Relaxed crystal structures

CaHf2O5 (P21/c), relaxed in HSE06:
{"group": "P2_1/c", "cell": {"a": 6.526, "b": 5.791, "c": 9.37, "beta": 89.33}, "sites": [["Ca", "4e", 0.5155, 0.0351, 0.1701], ["Hf", "4e", 0.0069, 0.0066, 0.1773], ["Hf", "4e", 0.2492, 0.4394, 0.9949], ["O", "4e", 0.9672, 0.1511, 0.3937], ["O", "4e", 0.2055, 0.0576, 0.9966], ["O", "4e", 0.5274, 0.1646, 0.4153], ["O", "4e", 0.2279, 0.3059, 0.2108], ["O", "4e", 0.2118, 0.8251, 0.3186]]}

CaHf2O5 (P21/c), no spin, relaxed in HSE06:
{"group": "P2_1/n", "cell": {"a": 6.017, "b": 9.246, "c": 6.52, "beta": 94.16}, "sites": [["Ca", "4e", 0.0079, 0.1715, 0.5185], ["Hf", "4e", -0.0176, 0.1825, 0.0248], ["Hf", "4e", 0.4329, 0.9962, 0.2463], ["O", "4e", 0.1399, 0.3951, 0.9786], ["O", "4e", 0.0605, 0.9926, 0.2041], ["O", "4e", 0.1532, 0.4051, 0.5435], ["O", "4e", 0.2988, 0.2104, 0.2625], ["O", "4e", 0.847, 0.3137, 0.2352]]}

CaZr2O5 (P21/c), relaxed in HSE06:
{"group": "P2_1/c", "cell": {"a": 6.543, "b": 5.817, "c": 9.398, "beta": 89.3}, "sites": [["Ca", "4e", 0.5156, 0.0345, 0.1705], ["Zr", "4e", 0.0072, 0.0061, 0.1773], ["Zr", "4e", 0.2496, 0.438, 0.9941], ["O", "4e", 0.9675, 0.1504, 0.3937], ["O", "4e", 0.2059, 0.0566, 0.9965], ["O", "4e", 0.527, 0.1645, 0.4151], ["O", "4e", 0.229, 0.3053, 0.2109], ["O", "4e", 0.2133, 0.8255, 0.3176]]}

Ca2Hf5O12 (P-1), relaxed in HSE06:
{"group": "P-1", "cell": {"a": 6.309, "b": 6.181, "c": 6.386, "alpha": 100.33, "beta": 99.08, "gamma": 98.89}, "sites": [["Hf", "1a", 0, 0, 0], ["Ca", "2i", 0.1286, 0.3005, 0.6073], ["Hf", "2i", 0.6026, 0.1478, 0.3318], ["Hf", "2i", 0.3104, 0.6069, 0.1399], ["O", "2i", 0.3135, 0.9469, 0.1209], ["O", "2i", 0.0869, 0.3268, 0.9727], ["O", "2i", 0.902, 0.0803, 0.2969], ["O", "2i", 0.443, 0.5986, 0.8393], ["O", "2i", 0.7954, 0.4103, 0.5803], ["O", "2i", 0.563, 0.8242, 0.4104]]}

CaHf2O5 (P212121), no spin, relaxed in HSE06:
{"group": "P2_12_12_1", "cell": {"a": 6.55, "b": 5.743, "c": 9.605}, "sites": [["Ca", "4a", 0.4896, 0.2452, 0.1722], ["Hf", "4a", -0.0157, 0.2602, 0.184], ["Hf", "4a", 0.2603, 0.6863, 0.9924], ["O", "4a", 0.9571, 0.4139, 0.3968], ["O", "4a", 0.2684, 0.3124, -0.0195], ["O", "4a", 0.5191, 0.3706, 0.3995], ["O", "4a", 0.2108, 0.5404, 0.2018], ["O", "4a", 0.2049, 0.0767, 0.3181]]}

CaTh2O5 (P21/c), relaxed in HSE06:
{"group": "P2_1/c", "cell": {"a": 7.47, "b": 6.285, "c": 10.113, "beta": 92.47}, "sites": [["Ca", "4e", 0.439, -0.0594, 0.165], ["Th", "4e", -0.0549, 0.0557, 0.1665], ["Th", "4e", 0.2561, 0.4301, 0.989], ["O", "4e", 0.9663, 0.2274, 0.4519], ["O", "4e", 0.3007, 0.0609, 0.9678], ["O", "4e", 0.5256, 0.0877, 0.3742], ["O", "4e", 0.1826, 0.3063, 0.2006], ["O", "4e", 0.1903, 0.8728, 0.2948]]}

BaTh2O5 (P21/c), no spin, relaxed in HSE06:
{"group": "P2_1/c", "cell": {"a": 7.409, "b": 6.44, "c": 10.479, "beta": 89.5}, "sites": [["Ba", "4e", 0.5165, 0.0394, 0.1668], ["Th", "4e", 0.0077, 0.0008, 0.1752], ["Th", "4e", 0.2467, 0.4503, 0.9969], ["O", "4e", 0.9709, 0.1458, 0.3944], ["O", "4e", 0.1974, 0.0617, 0.9956], ["O", "4e", 0.5226, 0.1586, 0.417], ["O", "4e", 0.218, 0.3117, 0.2104], ["O", "4e", 0.2063, 0.8287, 0.3172]]}

Ca2Hf5O12 (P1), relaxed in HSE06:
{"group": "P1", "cell": {"a": 6.376, "b": 6.259, "c": 6.202, "alpha": 99.12, "beta": 98.64, "gamma": 100.46}, "sites": [["Hf", "1a", 0, 0, 0], ["Ca", "1a", 0.1262, 0.3098, 0.6054], ["Ca", "1a", 0.6056, 0.1459, 0.3061], ["Hf", "1a", 0.3283, 0.6139, 0.1462], ["Hf", "1a", 0.8621, 0.7102, 0.3841], ["Hf", "1a", 0.3834, 0.8734, 0.6943], ["Hf", "1a", 0.6708, 0.4025, 0.8444], ["O", "1a", 0.316, 0.9165, 0.0512], ["O", "1a", 0.1353, 0.3178, 0.9978], ["O", "1a", 0.9344, 0.0371, 0.3123], ["O", "1a", 0.6991, 0.0796, 0.8978], ["O", "1a", 0.9139, 0.6683, 0.0461], ["O", "1a", 0.0549, 0.9092, 0.6823], ["O", "1a", 0.4381, 0.5942, 0.8192], ["O", "1a", 0.8151, 0.4576, 0.5851], ["O", "1a", 0.5697, 0.8084, 0.4349], ["O", "1a", 0.5896, 0.4574, 0.1708], ["O", "1a", 0.1764, 0.6264, 0.4181], ["O", "1a", 0.4265, 0.1782, 0.6072]]}

Ca2Hf5O12 (P1), no spin, relaxed in HSE06:
{"group": "P1", "cell": {"a": 6.389, "b": 6.243, "c": 6.218, "alpha": 99.82, "beta": 98.66, "gamma": 99.39}, "sites": [["Hf", "1a", 0, 0, 0], ["Ca", "1a", 0.1431, 0.3044, 0.6024], ["Hf", "1a", 0.6125, 0.1293, 0.3033], ["Hf", "1a", 0.3258, 0.6027, 0.1434], ["Hf", "1a", 0.867, 0.6906, 0.3871], ["Ca", "1a", 0.3901, 0.8636, 0.6932], ["Hf", "1a", 0.6753, 0.3947, 0.8454], ["O", "1a", 0.3149, 0.9336, 0.0993], ["O", "1a", 0.1261, 0.3095, 0.9791], ["O", "1a", 0.9174, 0.0459, 0.3168], ["O", "1a", 0.6964, 0.0945, 0.9419], ["O", "1a", 0.9007, 0.6654, 0.0444], ["O", "1a", 0.0172, 0.8924, 0.6826], ["O", "1a", 0.4388, 0.5703, 0.8378], ["O", "1a", 0.8162, 0.4263, 0.5683], ["O", "1a", 0.5789, 0.8084, 0.3898], ["O", "1a", 0.5815, 0.4204, 0.1839], ["O", "1a", 0.1663, 0.595, 0.3997], ["O", "1a", 0.4559, 0.1855, 0.5669]]}

Ca2Hf5O12 (C2), relaxed in HSE06:
{"group": "C2", "cell": {"a": 11.574, "b": 5.278, "c": 8.193, "beta": 98.83}, "sites": [["Hf", "2a", 0, 0.04, 0], ["Hf", "4c", 0.2103, 0.4712, 0.153], ["Hf", "4c", 0.917, 0.3873, 0.3185], ["Ca", "4c", 0.1335, -0.0709, 0.4041], ["O", "4c", 0.8425, 0.2016, 0.0666], ["O", "4c", 0.0588, 0.2792, 0.2069], ["O", "4c", 0.093, 0.7671, 0.1289], ["O", "4c", 0.7791, 0.16, 0.3658], ["O", "4c", 0.8049, 0.6761, 0.255], ["O", "2b", 0, 0.1582, 0.5], ["O", "2b", 0, 0.6276, 0.5]]}
